Relaxed surfaces of Hf11N10Sn2 (P-3m1)

Miller indices refer to the conventional cell with roughly a = 3.2 Å, c = 34.3 Å. A slab's termination, or an adsorbate's site, needn't be the most stable one. Unless it was free, the lattice is the bulk crystal's, which may come from another functional.

A (0001) slab (11 Hf, 10 N and 2 Sn atoms), relaxed in r2SCAN:
23
Lattice="3.1861 0 0 -1.5931 2.7593 0 0 0 46.3298" pbc="T T F"
Sn 0 0 7.345
Hf 0 1.84 9.913
N 1.593 0.92 11.245
Hf 0 0 12.499
N 0 1.84 13.787
Hf 1.593 0.92 15.195
N 0 1.84 16.596
Hf 0 0 17.832
N 1.593 0.92 19.102
Hf 0 1.84 20.508
N 1.593 0.92 21.914
Hf 0 0 23.165
N 0 1.84 24.416
Hf 1.593 0.92 25.821
N 0 1.84 27.228
Hf 0 0 28.498
N 1.593 0.92 29.734
Hf 0 1.84 31.135
N 1.593 0.92 32.543
Hf 0 0 33.831
N 0 1.84 35.085
Hf 1.593 0.92 36.416
Sn 0 0 38.985

A (01-12) slab (44 Hf, 40 N and 8 Sn atoms), relaxed in r2SCAN:
92
Lattice="3.1861 0 0 0 34.7178 0 0 0 29.3419" pbc="T T F"
Hf 1.593 8.144 7.832
N 0 9.624 8.256
N 0 6.831 8.693
Hf 1.593 10.948 9.069
Hf 1.593 32.303 9.442
N 0 12.404 9.598
Sn 0 19.386 9.842
Hf 1.593 5.846 9.875
N 0 33.808 9.876
Hf 1.593 13.807 10.31
N 0 31 10.31
Hf 0 8.53 10.37
Sn 0 16.344 10.391
Hf 1.593 0.389 10.695
N 0 4.665 10.872
N 1.593 10.07 11.012
Hf 1.593 21.751 10.962
N 0 1.822 11.291
N 1.593 7.278 11.436
N 0 23.182 11.495
Hf 1.593 29.992 11.475
Hf 0 11.507 11.706
Hf 1.593 3.371 11.901
Hf 0 32.692 11.975
N 1.593 12.905 12.331
Hf 1.593 24.471 12.332
Hf 0 6.166 12.544
N 0 28.796 12.458
N 1.593 34.222 12.621
Sn 1.593 19.598 12.911
Hf 0 14.347 13.046
N 0 25.936 12.952
N 1.593 31.418 13.044
Hf 1.593 8.97 13.058
Hf 0 0.926 13.333
Sn 1.593 16.799 13.386
Hf 1.593 27.5 13.515
N 1.593 5.042 13.587
Hf 0 22.068 13.604
N 0 10.494 13.737
N 1.593 2.297 14.003
Hf 0 30.262 14.149
N 0 7.74 14.158
N 1.593 23.587 14.247
Hf 1.593 11.932 14.356
Hf 0 3.806 14.677
Hf 1.593 33.105 14.665
Hf 0 24.979 14.986
N 0 13.324 15.094
Hf 1.593 6.649 15.193
N 1.593 29.171 15.184
N 0 34.614 15.339
N 1.593 26.417 15.605
Hf 1.593 14.843 15.738
Hf 0 9.411 15.827
N 0 31.869 15.755
Hf 1.593 1.267 16.009
Sn 0 20.111 15.956
N 0 5.493 16.298
Hf 1.593 22.564 16.295
Hf 0 27.941 16.284
N 1.593 10.974 16.39
Sn 0 17.313 16.431
N 0 2.688 16.721
Hf 1.593 30.744 16.798
N 1.593 8.115 16.884
Hf 0 12.44 17.01
N 0 24.006 17.011
Hf 1.593 4.219 17.367
Hf 0 33.54 17.441
Hf 1.593 25.404 17.636
N 1.593 13.729 17.847
Hf 0 6.919 17.867
N 0 29.633 17.906
N 1.593 0.371 18.051
N 0 26.841 18.33
Hf 0 15.159 18.38
N 1.593 32.246 18.47
Hf 0 1.804 18.647
N 1.593 5.911 19.032
Sn 1.593 20.566 18.951
Hf 0 23.103 19.032
Hf 1.593 28.38 18.972
N 1.593 3.103 19.466
Sn 1.593 17.525 19.5
Hf 0 31.065 19.467
N 1.593 24.507 19.744
Hf 0 4.608 19.9
Hf 0 25.962 20.273
N 1.593 30.08 20.649
N 1.593 27.287 21.086
Hf 0 28.767 21.51

A (01-13) slab (44 Hf, 40 N and 8 Sn atoms), relaxed in r2SCAN:
92
Lattice="3.1861 0 0 -1.5931 35.2618 0 0 0 30.3697" pbc="T T F"
Hf 1.593 8.007 7.749
N 0 9.505 8.033
N 0 6.771 8.721
Hf 1.593 10.911 8.727
N 0 12.406 9.075
Sn 0 16.413 9.624
Hf 1.593 13.8 9.731
Hf 1.593 5.904 9.99
Hf 0 8.622 10.241
Hf 0 32.919 10.286
N 1.593 34.457 10.583
N 1.593 10.2 10.748
N 0 4.824 11.09
Hf 1.593 0.56 11.286
Hf 0 11.708 11.295
N 1.593 31.7 11.265
N 1.593 7.472 11.414
N 0 2.038 11.754
N 1.593 13.168 11.824
Sn 1.593 20.206 11.798
Hf 1.593 3.631 12.228
Hf 0 14.706 12.373
Sn 1.593 17.282 12.424
Hf 0 30.799 12.516
Hf 0 6.474 12.621
Hf 0 22.59 12.714
Hf 1.593 33.533 12.774
Hf 1.593 9.306 12.879
N 1.593 24.046 13.161
N 0 35.112 13.283
N 0 10.887 13.417
N 1.593 29.696 13.599
N 1.593 5.448 13.761
Hf 0 1.327 13.868
Hf 1.593 12.381 13.891
Hf 0 25.395 13.873
N 0 32.36 13.952
N 0 8.185 14.085
N 1.593 2.754 14.413
N 1.593 26.904 14.36
N 0 13.833 14.517
Hf 0 28.506 14.772
Sn 0 20.623 14.88
Hf 0 4.316 14.953
Hf 1.593 15.395 15.003
Hf 1.593 7.195 15.214
Hf 1.593 31.305 15.156
Hf 1.593 23.105 15.367
Hf 0 34.185 15.417
Sn 0 17.878 15.49
Hf 0 9.994 15.597
N 0 24.668 15.853
N 0 0.485 15.957
N 1.593 11.597 16.01
N 0 30.316 16.284
N 0 6.141 16.418
Hf 1.593 1.911 16.502
Hf 0 13.106 16.496
Hf 1.593 26.119 16.478
N 1.593 33.052 16.609
N 1.593 8.804 16.771
N 0 27.614 16.952
N 0 3.388 17.087
N 1.593 14.455 17.209
Hf 1.593 29.194 17.491
Hf 1.593 4.968 17.596
Hf 0 15.91 17.656
Hf 0 32.026 17.749
Hf 0 7.701 17.854
Sn 1.593 21.219 17.945
Hf 0 23.794 17.997
Hf 1.593 34.869 18.141
N 1.593 25.332 18.546
N 1.593 1.201 18.615
Sn 1.593 18.294 18.571
N 1.593 31.028 18.956
Hf 0 2.679 19.084
N 1.593 6.801 19.104
Hf 0 26.793 19.075
N 0 33.677 19.28
N 1.593 28.3 19.622
N 1.593 4.044 19.787
Hf 0 5.581 20.084
Hf 0 29.878 20.129
Hf 1.593 32.597 20.38
Hf 1.593 24.7 20.639
Sn 0 22.088 20.746
N 0 26.095 21.295
Hf 1.593 27.59 21.643
N 0 31.73 21.649
N 0 28.996 22.337
Hf 1.593 30.494 22.621

A (10-10) slab (44 Hf, 40 N and 8 Sn atoms), relaxed in r2SCAN:
92
Lattice="3.1861 0 0 0 34.2764 0 0 0 28.7963" pbc="T T F"
Sn 0 19.339 6.632
Hf 1.593 21.173 8.451
Hf 1.593 31.639 8.683
Hf 1.593 8.061 8.769
N 0 22.429 9.253
N 0 30.218 9.334
N 0 33.057 9.346
N 0 6.623 9.4
N 0 9.452 9.426
Sn 1.593 18.483 9.807
Hf 1.593 23.539 10.313
Hf 1.593 29.044 10.331
Hf 1.593 5.458 10.408
Hf 1.593 10.634 10.446
Hf 1.593 34.211 10.36
Hf 0 20.946 11.088
N 0 27.717 11.117
N 0 1.255 11.171
N 0 4.131 11.202
N 0 11.984 11.194
N 0 24.85 11.161
Hf 0 31.627 11.247
Hf 0 8.032 11.328
Hf 1.593 2.686 12.015
N 1.593 22.284 12.019
Hf 1.593 26.277 11.965
Hf 1.593 13.226 12.129
N 1.593 30.203 12.105
N 1.593 33.032 12.124
N 1.593 6.618 12.175
N 1.593 9.451 12.216
Sn 0 15.622 12.694
Sn 0 18.511 12.844
Hf 0 0.045 13.048
Hf 0 23.516 12.988
Hf 0 28.888 13.016
Hf 0 5.344 13.094
Hf 0 10.762 13.141
Hf 1.593 20.889 13.83
N 1.593 24.851 13.832
N 1.593 1.289 13.926
N 1.593 4.061 13.938
N 1.593 27.641 13.868
Hf 1.593 8.03 14.041
N 1.593 12.062 13.989
Hf 1.593 31.605 13.971
Hf 0 2.671 14.825
N 0 22.214 14.807
Hf 0 26.246 14.755
N 0 6.635 14.929
N 0 30.215 14.858
N 0 32.988 14.87
N 0 9.425 14.964
Hf 0 13.388 14.966
Hf 1.593 23.515 15.655
Hf 1.593 28.933 15.702
Hf 1.593 34.232 15.748
Hf 1.593 5.389 15.781
Hf 1.593 10.76 15.808
Sn 1.593 15.765 15.952
Sn 1.593 18.655 16.102
N 0 24.825 16.58
N 0 27.658 16.621
N 0 1.245 16.672
N 0 4.073 16.691
Hf 0 21.05 16.668
Hf 0 7.999 16.832
N 0 11.992 16.777
Hf 0 31.59 16.781
Hf 1.593 2.65 17.549
Hf 1.593 26.244 17.468
N 1.593 9.427 17.635
N 1.593 22.293 17.602
N 1.593 30.146 17.594
N 1.593 33.021 17.625
N 1.593 6.559 17.679
Hf 1.593 13.33 17.708
Hf 0 0.066 18.437
Hf 0 23.643 18.35
Hf 0 28.819 18.389
Hf 0 5.232 18.465
Hf 0 10.737 18.483
Sn 0 15.794 18.99
N 1.593 1.219 19.45
N 1.593 24.825 19.37
N 1.593 27.653 19.397
N 1.593 4.058 19.462
N 1.593 11.847 19.544
Hf 0 26.215 20.028
Hf 0 2.637 20.113
Hf 0 13.104 20.346
Sn 1.593 14.937 22.165

A (01-11) slab (44 Hf, 40 N and 8 Sn atoms), relaxed in r2SCAN:
92
Lattice="3.1861 0 0 -1.5931 34.3873 0 0 0 28.199" pbc="T T F"
Hf 1.593 8.087 7.798
Sn 1.593 19.115 7.941
N 0 9.528 8.332
N 0 6.712 8.553
Hf 0 31.824 8.628
Hf 1.593 10.794 9.247
N 1.593 33.294 9.169
Hf 0 21.354 9.3
N 1.593 30.464 9.398
Hf 1.593 5.641 9.661
N 0 12.203 9.873
N 1.593 22.686 9.977
Hf 1.593 0.141 10.081
Hf 0 8.282 10.354
Hf 0 29.378 10.489
N 0 4.39 10.566
Hf 1.593 13.521 10.698
N 0 1.526 10.778
Sn 0 18.89 10.918
Hf 0 23.871 10.949
Sn 0 15.971 11
N 1.593 9.769 11.114
Hf 1.593 32.029 11.184
N 1.593 6.952 11.324
N 1.593 28.12 11.387
Hf 1.593 3.023 11.499
N 1.593 25.258 11.678
Hf 0 11.15 11.918
N 0 33.505 11.939
Hf 1.593 21.33 11.959
N 0 30.685 12.158
Hf 0 5.761 12.348
Hf 0 26.756 12.352
N 1.593 12.52 12.647
Hf 0 0.482 12.751
N 0 22.783 12.758
Hf 1.593 8.52 13.062
Hf 1.593 29.454 13.177
N 1.593 4.559 13.3
N 1.593 1.797 13.521
Hf 0 13.915 13.5
Hf 1.593 24.109 13.625
N 0 9.987 13.86
Hf 0 32.244 13.899
N 0 7.208 14.066
Sn 1.593 16.324 14.134
Sn 1.593 19.17 14.065
N 0 28.286 14.133
Hf 0 3.25 14.3
N 0 25.507 14.339
Hf 1.593 11.386 14.574
Hf 0 21.58 14.699
N 1.593 33.697 14.678
N 1.593 30.935 14.899
Hf 1.593 6.041 15.022
Hf 1.593 26.974 15.137
Hf 1.593 0.625 15.448
N 0 12.711 15.441
N 1.593 22.974 15.552
Hf 0 8.739 15.847
Hf 0 29.734 15.851
N 0 4.809 16.041
Hf 1.593 14.164 16.24
N 0 1.99 16.26
Hf 0 24.344 16.281
N 1.593 10.236 16.521
Hf 1.593 32.472 16.7
N 1.593 7.374 16.812
N 1.593 28.543 16.875
Hf 1.593 3.465 17.015
N 1.593 25.725 17.085
Hf 0 11.623 17.25
Sn 0 19.524 17.199
Sn 0 16.605 17.281
N 0 33.968 17.421
Hf 1.593 21.973 17.501
N 0 31.105 17.633
Hf 0 6.116 17.71
Hf 0 27.212 17.845
Hf 0 0.966 18.118
N 1.593 12.808 18.222
N 0 23.291 18.326
Hf 1.593 29.853 18.538
N 1.593 5.031 18.801
Hf 0 14.14 18.899
N 1.593 2.2 19.03
Hf 1.593 24.7 18.952
Hf 0 3.67 19.571
N 0 28.783 19.646
N 0 25.966 19.867
Sn 1.593 16.38 20.258
Hf 1.593 27.407 20.401
